Relaxed structures from a DFT study of interstitial S at the Lomer edge dislocation in Si (Fd-3m)

They can include metastable forms and reference structures, such as a clean host or a free molecule. Learned potentials proposed many of the starting structures, and made any amorphous part.

The defect in the dipole's cell (SSi560), relaxed in r2SCAN:
561
Lattice="19.118 -19.3038 -1.9265 19.1181 19.3038 1.9234 0 0 15.3992" pbc="T T T"
Si 19.235 -17.243 -0.007
Si 21.243 -15.859 -0.005
Si 17.43 -15.828 -0.009
Si 15.9 -11.682 -0.003
Si 19.636 -11.737 -0.003
Si 23.476 -11.725 -0.003
Si 12.127 -11.568 -0.002
Si 25.452 -10.357 -0.002
Si 14.05 -10.303 -0.002
Si 17.787 -10.32 -0.002
Si 21.556 -10.341 -0.003
Si 8.275 -6.482 -0.001
Si 12.112 -6.481 -0.002
Si 15.82 -6.319 -0.003
Si 19.521 -6.199 -0.004
Si 23.386 -6.166 -0.005
Si 27.348 -6.017 0.002
Si 31.276 -6.017 0.002
Si 10.193 -5.245 -0.002
Si 6.494 -5.031 -0.002
Si 13.893 -5.031 -0.003
Si 17.567 -4.821 -0.003
Si 21.38 -4.809 -0.005
Si 25.272 -4.738 -0.004
Si 33.352 -4.739 -0.004
Si 29.312 -4.548 0.014
Si 9.004 -1.25 -0.002
Si 11.383 -1.25 -0.001
Si 5.422 -0.768 -0.002
Si 14.964 -0.767 -0.003
Si 1.559 -0.71 -0.002
Si 18.829 -0.71 -0.003
Si 22.696 -0.663 -0.003
Si 35.928 -0.662 -0.004
Si 26.635 -0.539 0.002
Si 31.991 -0.539 0.002
Si 18.95 -18.588 1.923
Si 17.599 -14.48 1.923
Si 21.411 -14.49 1.923
Si 19.547 -13.102 1.923
Si 23.407 -13.128 1.922
Si 15.839 -12.994 1.923
Si 10.194 -9.023 1.924
Si 14.048 -9.019 1.923
Si 17.783 -8.986 1.923
Si 21.551 -8.952 1.922
Si 25.45 -8.922 1.923
Si 29.312 -8.91 1.924
Si 8.263 -7.756 1.924
Si 12.124 -7.756 1.923
Si 15.89 -7.63 1.923
Si 19.624 -7.562 1.923
Si 23.465 -7.563 1.923
Si 27.374 -7.466 1.925
Si 10.193 -3.999 1.923
Si 6.589 -3.731 1.923
Si 13.798 -3.731 1.922
Si 17.369 -3.465 1.921
Si 21.185 -3.441 1.918
Si 25.128 -3.341 1.917
Si 33.498 -3.342 1.917
Si 29.313 -3.071 1.941
Si 8.507 -2.484 1.923
Si 11.88 -2.484 1.923
Si 5.001 -2.101 1.924
Si 15.385 -2.1 1.923
Si 19.169 -2.052 1.923
Si 23.011 -2.016 1.923
Si 35.613 -2.016 1.922
Si 26.992 -1.87 1.938
Si 31.632 -1.871 1.938
Si 7.95 1.898 1.923
Si 12.437 1.897 1.923
Si 3.962 2.025 1.922
Si 16.426 2.025 1.921
Si 20.271 2.061 1.918
Si 24.049 2.114 1.91
Si 34.576 2.115 1.909
Si 27.571 2.482 1.891
Si 31.053 2.481 1.892
Si 10.193 3.118 1.923
Si 6.059 3.349 1.923
Si 14.327 3.349 1.923
Si 18.263 3.444 1.921
Si 22.076 3.475 1.916
Si 25.658 3.735 1.91
Si 32.966 3.735 1.91
Si 8.26 7.495 1.924
Si 12.127 7.495 1.924
Si 16.029 7.578 1.924
Si 19.87 7.566 1.923
Si 23.605 7.621 1.922
Si 27.379 7.735 1.922
Si 10.194 8.942 1.925
Si 14.053 8.946 1.924
Si 17.95 8.961 1.924
Si 21.718 8.984 1.923
Si 25.456 9 1.922
Si 29.312 8.999 1.923
Si 23.686 12.985 1.921
Si 16.121 13.137 1.921
Si 19.985 13.105 1.921
Si 18.125 14.495 1.921
Si 21.937 14.482 1.922
Si 29.312 3.94 1.964
Si 21.243 -15.859 3.85
Si 15.9 -11.682 3.849
Si 19.636 -11.737 3.848
Si 23.476 -11.725 3.848
Si 12.127 -11.568 3.848
Si 25.452 -10.357 3.848
Si 14.05 -10.303 3.849
Si 17.787 -10.32 3.848
Si 21.555 -10.341 3.848
Si 8.275 -6.481 3.849
Si 12.112 -6.481 3.848
Si 15.82 -6.318 3.848
Si 19.521 -6.196 3.848
Si 23.386 -6.162 3.848
Si 27.346 -6.014 3.848
Si 31.278 -6.014 3.848
Si 10.193 -5.245 3.849
Si 6.494 -5.03 3.849
Si 13.893 -5.03 3.849
Si 17.566 -4.819 3.848
Si 21.38 -4.804 3.848
Si 25.272 -4.73 3.847
Si 33.353 -4.731 3.847
Si 29.312 -4.549 3.847
Si 9.006 -1.253 3.849
Si 11.381 -1.254 3.849
Si 5.444 -0.77 3.849
Si 14.943 -0.77 3.848
Si 1.615 -0.716 3.849
Si 18.772 -0.716 3.848
Si 22.551 -0.69 3.848
Si 36.073 -0.689 3.847
Si 26.281 -0.584 3.848
Si 32.345 -0.586 3.848
S 29.312 -0.058 3.847
Si 7.565 0.546 3.849
Si 12.822 0.546 3.849
Si 3.651 0.671 3.849
Si 16.736 0.671 3.848
Si 20.555 0.715 3.848
Si 24.29 0.772 3.848
Si 34.334 0.772 3.847
Si 27.633 1.236 3.848
Si 30.992 1.235 3.849
Si 10.194 4.58 3.849
Si 6.18 4.747 3.849
Si 14.207 4.747 3.849
Si 18.094 4.813 3.848
Si 21.907 4.823 3.848
Si 25.593 5.022 3.847
Si 33.031 5.022 3.846
Si 29.312 5.235 3.848
Si 8.236 6.047 3.849
Si 12.151 6.046 3.849
Si 16.098 6.175 3.849
Si 19.96 6.201 3.848
Si 23.667 6.31 3.847
Si 27.385 6.461 3.848
Si 31.239 6.462 3.847
Si 21.723 10.318 3.848
Si 25.458 10.284 3.847
Si 14.056 10.382 3.85
Si 17.955 10.35 3.849
Si 16.041 11.74 3.849
Si 19.881 11.741 3.848
Si 23.616 11.674 3.847
Si 22.136 15.838 3.846
Si 18.321 15.863 3.844
Si 20.336 17.251 3.848
Si 19.236 -17.243 3.853
Si 17.431 -15.828 3.855
Si 12.132 11.837 3.851
Si 29.312 3.94 5.733
Si 18.872 -18.589 5.775
Si 17.601 -14.477 5.779
Si 21.411 -14.49 5.775
Si 19.548 -13.1 5.776
Si 23.407 -13.127 5.774
Si 15.844 -12.988 5.779
Si 10.194 -9.024 5.773
Si 14.047 -9.019 5.774
Si 17.782 -8.986 5.774
Si 21.55 -8.952 5.773
Si 25.45 -8.922 5.772
Si 29.312 -8.909 5.771
Si 8.263 -7.756 5.774
Si 12.124 -7.756 5.773
Si 15.89 -7.63 5.774
Si 19.623 -7.562 5.773
Si 23.465 -7.563 5.773
Si 27.373 -7.466 5.771
Si 10.193 -3.999 5.774
Si 6.589 -3.731 5.775
Si 13.798 -3.731 5.775
Si 17.369 -3.466 5.775
Si 21.184 -3.441 5.777
Si 25.126 -3.341 5.778
Si 33.499 -3.342 5.778
Si 29.313 -3.07 5.754
Si 8.507 -2.484 5.775
Si 11.88 -2.485 5.775
Si 5.001 -2.101 5.774
Si 15.385 -2.1 5.773
Si 19.169 -2.053 5.773
Si 23.011 -2.016 5.773
Si 35.613 -2.016 5.772
Si 26.991 -1.87 5.758
Si 31.634 -1.871 5.758
Si 7.95 1.898 5.775
Si 12.437 1.897 5.775
Si 3.962 2.025 5.776
Si 16.426 2.025 5.776
Si 20.27 2.061 5.778
Si 24.047 2.114 5.786
Si 34.577 2.115 5.785
Si 27.571 2.482 5.805
Si 31.053 2.481 5.806
Si 10.193 3.118 5.775
Si 6.059 3.349 5.775
Si 14.327 3.349 5.775
Si 18.263 3.444 5.776
Si 22.075 3.475 5.78
Si 25.657 3.734 5.783
Si 32.967 3.734 5.783
Si 8.26 7.495 5.774
Si 12.127 7.495 5.774
Si 16.03 7.578 5.774
Si 19.87 7.567 5.774
Si 23.605 7.621 5.773
Si 27.379 7.735 5.773
Si 10.194 8.942 5.774
Si 14.054 8.946 5.774
Si 17.95 8.961 5.774
Si 21.718 8.984 5.773
Si 25.456 9 5.773
Si 29.312 8.999 5.771
Si 23.686 12.986 5.773
Si 16.12 13.141 5.774
Si 19.984 13.107 5.774
Si 18.125 14.5 5.773
Si 21.938 14.484 5.773
Si 19.214 -17.246 7.7
Si 21.229 -15.863 7.698
Si 17.404 -15.84 7.699
Si 15.9 -11.68 7.703
Si 19.636 -11.735 7.7
Si 23.476 -11.725 7.698
Si 12.122 -11.577 7.691
Si 25.452 -10.357 7.697
Si 14.044 -10.308 7.695
Si 17.787 -10.319 7.701
Si 21.555 -10.34 7.699
Si 8.275 -6.483 7.7
Si 12.112 -6.482 7.699
Si 15.819 -6.32 7.701
Si 19.52 -6.198 7.699
Si 23.385 -6.166 7.7
Si 27.348 -6.016 7.693
Si 31.276 -6.016 7.693
Si 10.193 -5.245 7.699
Si 6.494 -5.032 7.7
Si 13.893 -5.031 7.7
Si 17.566 -4.821 7.7
Si 21.38 -4.809 7.701
Si 25.272 -4.738 7.699
Si 33.352 -4.739 7.699
Si 29.312 -4.546 7.68
Si 9.004 -1.25 7.699
Si 11.383 -1.25 7.699
Si 5.423 -0.768 7.7
Si 14.964 -0.767 7.699
Si 1.559 -0.71 7.7
Si 18.828 -0.71 7.699
Si 22.695 -0.663 7.699
Si 35.929 -0.663 7.698
Si 26.634 -0.54 7.695
Si 31.991 -0.54 7.695
Si 7.554 0.545 7.699
Si 12.832 0.546 7.699
Si 3.62 0.67 7.7
Si 16.767 0.67 7.699
Si 20.633 0.715 7.699
Si 24.501 0.772 7.699
Si 34.124 0.773 7.698
Si 28.119 1.226 7.702
Si 30.505 1.226 7.703
Si 10.194 4.581 7.7
Si 6.179 4.748 7.7
Si 14.208 4.747 7.7
Si 18.095 4.814 7.701
Si 21.905 4.826 7.705
Si 25.585 5.029 7.707
Si 33.038 5.029 7.706
Si 29.312 5.195 7.67
Si 8.236 6.047 7.7
Si 12.151 6.047 7.7
Si 16.098 6.176 7.7
Si 19.958 6.203 7.702
Si 23.662 6.316 7.703
Si 27.396 6.447 7.688
Si 31.228 6.447 7.688
Si 21.723 10.318 7.698
Si 25.458 10.284 7.698
Si 14.056 10.382 7.699
Si 17.955 10.35 7.699
Si 16.041 11.74 7.699
Si 19.882 11.741 7.699
Si 23.616 11.674 7.698
Si 12.133 11.838 7.697
Si 22.136 15.837 7.7
Si 18.322 15.863 7.703
Si 20.336 17.251 7.698
Si 18.861 -18.592 9.623
Si 17.589 -14.485 9.622
Si 21.405 -14.492 9.622
Si 19.54 -13.105 9.622
Si 23.404 -13.129 9.622
Si 15.829 -12.999 9.623
Si 10.194 -9.027 9.624
Si 14.042 -9.026 9.623
Si 17.784 -8.984 9.624
Si 21.551 -8.951 9.623
Si 25.451 -8.921 9.622
Si 29.312 -8.91 9.621
Si 8.265 -7.759 9.624
Si 12.122 -7.758 9.624
Si 15.886 -7.635 9.624
Si 19.624 -7.561 9.624
Si 23.465 -7.564 9.624
Si 27.375 -7.465 9.62
Si 10.193 -3.998 9.624
Si 6.586 -3.729 9.624
Si 13.801 -3.729 9.624
Si 17.379 -3.463 9.623
Si 21.203 -3.435 9.623
Si 25.151 -3.337 9.621
Si 33.473 -3.338 9.621
Si 29.313 -3.1 9.616
Si 8.506 -2.482 9.624
Si 11.881 -2.483 9.624
Si 4.994 -2.102 9.624
Si 15.393 -2.101 9.623
Si 19.185 -2.054 9.623
Si 23.042 -2.018 9.622
Si 35.582 -2.018 9.621
Si 27.047 -1.89 9.619
Si 31.578 -1.891 9.619
Si 7.945 1.897 9.624
Si 12.442 1.897 9.624
Si 3.95 2.024 9.625
Si 16.438 2.024 9.624
Si 20.293 2.057 9.624
Si 24.089 2.101 9.625
Si 34.536 2.102 9.624
Si 27.622 2.47 9.621
Si 31.003 2.469 9.622
Si 10.193 3.117 9.624
Si 6.053 3.348 9.624
Si 14.334 3.347 9.624
Si 18.277 3.441 9.624
Si 22.103 3.463 9.624
Si 25.696 3.714 9.622
Si 32.928 3.714 9.621
Si 29.313 3.982 9.619
Si 8.26 7.496 9.624
Si 12.127 7.496 9.624
Si 16.03 7.578 9.625
Si 19.87 7.568 9.626
Si 23.605 7.624 9.627
Si 27.384 7.726 9.615
Si 10.194 8.943 9.623
Si 14.054 8.947 9.624
Si 17.95 8.962 9.625
Si 21.718 8.985 9.625
Si 25.461 8.995 9.619
Si 29.312 8.998 9.62
Si 23.687 12.984 9.625
Si 16.121 13.137 9.626
Si 19.984 13.106 9.625
Si 18.125 14.495 9.626
Si 21.938 14.481 9.625
Si 19.213 -17.246 11.546
Si 21.229 -15.863 11.546
Si 17.404 -15.84 11.546
Si 15.9 -11.68 11.543
Si 19.636 -11.737 11.545
Si 23.476 -11.725 11.546
Si 25.453 -10.357 11.546
Si 17.787 -10.32 11.545
Si 21.555 -10.343 11.545
Si 8.275 -6.482 11.548
Si 12.112 -6.481 11.548
Si 15.821 -6.318 11.547
Si 19.525 -6.195 11.548
Si 23.391 -6.161 11.547
Si 27.349 -6.02 11.547
Si 31.276 -6.02 11.547
Si 10.193 -5.245 11.548
Si 6.493 -5.031 11.548
Si 13.894 -5.031 11.548
Si 17.57 -4.82 11.547
Si 21.387 -4.804 11.548
Si 25.281 -4.731 11.548
Si 33.344 -4.732 11.548
Si 29.312 -4.556 11.547
Si 9.003 -1.249 11.548
Si 11.384 -1.249 11.549
Si 5.418 -0.768 11.549
Si 14.968 -0.767 11.548
Si 1.551 -0.71 11.549
Si 18.836 -0.71 11.548
Si 22.709 -0.666 11.548
Si 35.915 -0.665 11.547
Si 26.655 -0.544 11.548
Si 31.97 -0.544 11.548
Si 7.551 0.545 11.549
Si 12.835 0.545 11.548
Si 3.614 0.669 11.549
Si 16.773 0.669 11.548
Si 20.644 0.712 11.548
Si 24.518 0.766 11.548
Si 34.107 0.767 11.547
Si 28.12 1.24 11.548
Si 30.505 1.24 11.549
Si 10.194 4.58 11.548
Si 6.177 4.747 11.548
Si 14.21 4.746 11.549
Si 18.1 4.812 11.548
Si 21.917 4.818 11.548
Si 25.605 5.015 11.547
Si 33.019 5.015 11.546
Si 29.312 5.226 11.548
Si 8.235 6.047 11.548
Si 12.152 6.046 11.548
Si 16.101 6.174 11.548
Si 19.967 6.198 11.548
Si 23.676 6.305 11.547
Si 27.392 6.46 11.547
Si 31.233 6.461 11.546
Si 21.722 10.32 11.548
Si 25.463 10.277 11.548
Si 14.055 10.383 11.548
Si 17.955 10.351 11.55
Si 19.881 11.742 11.55
Si 23.62 11.669 11.548
Si 12.131 11.838 11.546
Si 22.126 15.84 11.548
Si 18.302 15.869 11.549
Si 20.32 17.25 11.548
Si 12.121 -11.578 11.555
Si 14.044 -10.309 11.551
Si 16.041 11.739 11.551
Si 18.872 -18.589 13.471
Si 17.601 -14.477 13.466
Si 21.411 -14.49 13.469
Si 19.548 -13.101 13.469
Si 23.407 -13.127 13.47
Si 15.845 -12.987 13.467
Si 10.194 -9.024 13.474
Si 14.047 -9.019 13.472
Si 17.782 -8.988 13.471
Si 21.55 -8.953 13.47
Si 25.451 -8.922 13.472
Si 29.312 -8.911 13.473
Si 8.263 -7.757 13.473
Si 12.124 -7.757 13.473
Si 15.89 -7.631 13.471
Si 19.623 -7.564 13.47
Si 23.465 -7.566 13.47
Si 27.375 -7.466 13.474
Si 10.193 -3.998 13.473
Si 6.586 -3.729 13.473
Si 13.801 -3.729 13.472
Si 17.379 -3.463 13.471
Si 21.204 -3.435 13.472
Si 25.152 -3.337 13.474
Si 33.473 -3.338 13.474
Si 29.313 -3.1 13.479
Si 8.506 -2.482 13.473
Si 11.881 -2.483 13.473
Si 4.994 -2.102 13.474
Si 15.393 -2.101 13.472
Si 19.185 -2.054 13.472
Si 23.042 -2.018 13.474
Si 35.581 -2.017 13.473
Si 27.047 -1.89 13.478
Si 31.578 -1.89 13.477
Si 7.945 1.897 13.473
Si 12.442 1.897 13.473
Si 3.95 2.024 13.473
Si 16.438 2.024 13.472
Si 20.293 2.057 13.471
Si 24.089 2.101 13.47
Si 34.536 2.102 13.469
Si 27.622 2.471 13.475
Si 31.003 2.47 13.476
Si 10.193 3.117 13.473
Si 6.053 3.348 13.473
Si 14.334 3.347 13.473
Si 18.277 3.441 13.472
Si 22.103 3.463 13.472
Si 25.696 3.715 13.473
Si 32.928 3.715 13.472
Si 29.313 3.982 13.478
Si 8.26 7.496 13.473
Si 12.127 7.496 13.473
Si 16.029 7.578 13.472
Si 19.871 7.566 13.47
Si 23.605 7.623 13.467
Si 27.385 7.726 13.479
Si 10.194 8.943 13.473
Si 14.053 8.947 13.473
Si 17.951 8.959 13.472
Si 21.718 8.984 13.469
Si 25.461 8.994 13.475
Si 29.312 8.997 13.474
Si 23.685 12.985 13.471
Si 16.115 13.142 13.474
Si 19.98 13.109 13.473
Si 18.119 14.5 13.474
Si 21.935 14.483 13.472
Si 7.554 0.545 15.398
Si 12.832 0.546 15.397
Si 3.62 0.67 15.398
Si 16.767 0.67 15.397
Si 20.634 0.715 15.396
Si 24.502 0.773 15.396
Si 34.123 0.774 15.395
Si 28.119 1.228 15.394
Si 30.505 1.227 15.395
Si 10.194 4.581 15.397
Si 6.18 4.748 15.397
Si 14.208 4.747 15.397
Si 18.095 4.814 15.395
Si 21.905 4.825 15.391
Si 25.584 5.03 15.387
Si 33.04 5.03 15.387
Si 29.312 5.194 15.426
Si 8.236 6.047 15.397
Si 12.151 6.047 15.397
Si 16.098 6.176 15.397
Si 19.959 6.202 15.395
Si 23.661 6.316 15.391
Si 27.396 6.446 15.406
Si 31.228 6.447 15.406
Si 17.956 10.349 15.396
Si 21.723 10.316 15.396
Si 25.458 10.284 15.396
Si 14.055 10.381 15.399
Si 16.041 11.737 15.396
Si 19.882 11.739 15.396
Si 23.616 11.673 15.396
Si 12.131 11.837 15.401
Si 22.126 15.839 15.397
Si 18.302 15.869 15.398
Si 20.32 17.25 15.397
